Relaxed crystal structures

Li4SbF7 (F-43m), relaxed in r2SCAN:
{"group": "F-43m", "cell": {"a": 8.678}, "sites": [["Li", "16e", 0.3743, 0.3743, 0.3743], ["Sb", "4a", 0, 0, 0], ["F", "4c", 0.25, 0.25, 0.25], ["F", "24f", 0.2546, 0, 0]]}

RbLiF2 (C2/c), relaxed in r2SCAN:
{"group": "C2/c", "cell": {"a": 5.785, "b": 11.098, "c": 7.797, "beta": 96.06}, "sites": [["Rb", "8f", 0.7323, 0.4091, 0.9318], ["Li", "8f", 0.257, 0.3019, 0.1392], ["F", "8f", 0.2099, 0.3607, 0.9159], ["F", "4e", 0, 0.3143, 0.25], ["F", "4e", 0, 0.8862, 0.25]]}

LiBaF3 (Pm-3m), relaxed in r2SCAN:
{"group": "Pm-3m", "cell": {"a": 3.982}, "sites": [["Ba", "1b", 0.5, 0.5, 0.5], ["Li", "1a", 0, 0, 0], ["F", "3d", 0.5, 0, 0]]}

LiMgF3 (Pnma), relaxed in r2SCAN:
{"group": "Pnma", "cell": {"a": 5.226, "b": 7.443, "c": 5.044}, "sites": [["Li", "4c", 0.0285, 0.25, 1.0017], ["Mg", "4b", 0, 0, 0.5], ["F", "4c", 0.4284, 0.25, 0.1321], ["F", "8d", 0.3229, 0.069, 0.6706]]}

LiMgF3 (Pnma), relaxed in PBEsol:
{"group": "Pnma", "cell": {"a": 5.24, "b": 7.47, "c": 5.072}, "sites": [["Li", "4c", 0.0263, 0.25, 0.003], ["Mg", "4b", 0, 0, 0.5], ["F", "4c", 0.4273, 0.25, 0.1315], ["F", "8d", 0.3231, 0.0689, 0.6707]]}

LiMgF3 (Pna21), relaxed in r2SCAN:
{"group": "Pna2_1", "cell": {"a": 5.231, "b": 5.042, "c": 7.384}, "sites": [["Li", "4a", 0.029, -0.002, 0.275], ["Mg", "4a", 0.0222, 0.4993, 0.0033], ["F", "4a", 0.4267, 0.1356, 0.2476], ["F", "4a", 0.3612, 0.6572, 0.0585], ["F", "4a", 0.2805, 0.6895, 0.4164]]}

LiMgF3 (Imm2), relaxed in r2SCAN:
{"group": "Imm2", "cell": {"a": 7.432, "b": 7.447, "c": 7.416}, "sites": [["Li", "2a", 0, 0, 0.112], ["Li", "2a", 0, 0, 0.503], ["Li", "2b", 0, 0.5, 0.0329], ["Li", "2b", 0, 0.5, 0.5048], ["Mg", "8e", 0.2553, 0.2538, 0.2539], ["F", "4d", 0, 0.1759, 0.2993], ["F", "4d", 0, 0.1861, 0.6825], ["F", "4c", 0.2917, 0, 0.1757], ["F", "4c", 0.3162, 0, 0.8151], ["F", "8e", 0.1811, 0.3086, 0.0019]]}

LiMgF3 (R3c), relaxed in r2SCAN:
{"group": "R3c", "cell": {"a": 5.004, "c": 13.647}, "sites": [["Li", "6a", 0, 0, 0.293], ["Mg", "6a", 0, 0, -0.0001], ["F", "18b", 0.0304, 0.3532, 0.0722]]}

KLiF2 (P4/mmm), relaxed in r2SCAN:
{"group": "P4/mmm", "cell": {"a": 3.954, "c": 3.586}, "sites": [["K", "1d", 0.5, 0.5, 0.5], ["Li", "1a", 0, 0, 0], ["F", "2f", 0, 0.5, 0]]}

RbLiF2 (P4/nmm), relaxed in r2SCAN:
{"group": "P4/nmm", "origin": 2, "cell": {"a": 3.817, "c": 9.435}, "sites": [["Li", "2a", 0.75, 0.25, 0], ["F", "2c", 0.25, 0.25, 0.037], ["Rb", "2c", 0.25, 0.25, 0.3508], ["F", "2c", 0.25, 0.25, 0.6528]]}

Li2NiF4 (Imma), relaxed in r2SCAN:
{"group": "Imma", "cell": {"a": 5.918, "b": 5.77, "c": 8.252}, "sites": [["Li", "4e", 0, 0.25, 0.1135], ["Li", "4b", 0, 0, 0.5], ["Ni", "4d", 0.25, 0.25, 0.75], ["F", "8h", 0, 0.9867, 0.2529], ["F", "8i", 0.266, 0.25, 0.9887]]}

LiZnF3 (Pnma), relaxed in PBEsol:
{"group": "Pnma", "cell": {"a": 5.247, "b": 7.617, "c": 5.134}, "sites": [["Li", "4c", 0.0309, 0.25, 0.0094], ["Zn", "4b", 0, 0, 0.5], ["F", "4c", 0.4087, 0.25, 0.1356], ["F", "8d", 0.3287, 0.0728, 0.6648]]}

LiCdF3 (Pnma), relaxed in r2SCAN:
{"group": "Pnma", "cell": {"a": 5.458, "b": 8.172, "c": 5.459}, "sites": [["Li", "4c", 0.0101, 0.25, 0.0287], ["Cd", "4b", 0, 0, 0.5], ["F", "4c", 0.3559, 0.25, 0.1501], ["F", "8d", 0.3497, 0.0849, 0.6476]]}

LiZnF3 (Cm), relaxed in PBEsol:
{"group": "Im", "cell": {"a": 7.575, "b": 7.585, "c": 7.54, "beta": 89.96}, "sites": [["Li", "2a", 0.04, 0, 0.1], ["Li", "2a", 0.0579, 0, 0.4834], ["Li", "2a", 0.4965, 0, 0.5252], ["Li", "2a", 0.5007, 0, -0.0133], ["Zn", "4b", 0.263, 0.2595, 0.2357], ["Zn", "4b", 0.7475, 0.2482, 0.2403], ["F", "4b", 0.003, 0.1713, 0.2808], ["F", "4b", 0.0038, 0.1818, 0.6589], ["F", "2a", 0.2938, 0, 0.1505], ["F", "2a", 0.6973, 0, 0.1556], ["F", "2a", 0.3231, 0, 0.7956], ["F", "2a", 0.6783, 0, 0.7981], ["F", "4b", 0.168, 0.304, -0.0138], ["F", "4b", 0.81, 0.3209, -0.0175]]}

LiNiF3 (Pnma), relaxed in r2SCAN:
{"group": "Pnma", "cell": {"a": 5.21, "b": 7.474, "c": 5.073}, "sites": [["Li", "4c", 0.0363, 0.25, 1.0065], ["Ni", "4b", 0, 0, 0.5], ["F", "4c", 0.4155, 0.25, 0.1345], ["F", "8d", 0.3281, 0.0719, 0.6661]]}

LiZnF3 (Pnma), relaxed in r2SCAN:
{"group": "Pnma", "cell": {"a": 5.239, "b": 7.603, "c": 5.111}, "sites": [["Li", "4c", 0.0322, 0.25, 1.0087], ["Zn", "4b", 0, 0, 0.5], ["F", "4c", 0.4083, 0.25, 0.1368], ["F", "8d", 0.3288, 0.0733, 0.6646]]}

LiNiF3 (Pnma), relaxed in LDA:
{"group": "Pnma", "cell": {"a": 5.108, "b": 7.285, "c": 4.975}, "sites": [["Li", "4c", 0.0403, 0.25, 0.0056], ["Ni", "4b", 0, 0, 0.5], ["F", "4c", 0.4181, 0.25, 0.1325], ["F", "8d", 0.3272, 0.0706, 0.6677]]}
